Relaxed surfaces of Bi3S4 (R-3m)

Miller indices refer to the conventional cell with roughly a = 4.0 Å, c = 38.9 Å. A slab's termination, or an adsorbate's site, needn't be the most stable one. Unless it was free, the lattice is the bulk crystal's, which may come from another functional.

A (0001) slab (Bi3S4), relaxed in r2SCAN:
7
Lattice="4.1924 0 0 -2.0962 3.6307 0 0 0 23.9456" pbc="T T F"
S 0 0 7.253
Bi 0 2.42 8.51
S 2.096 1.21 10.434
Bi 0 0 11.973
S 0 2.42 13.512
Bi 2.096 1.21 15.435
S 0 0 16.693
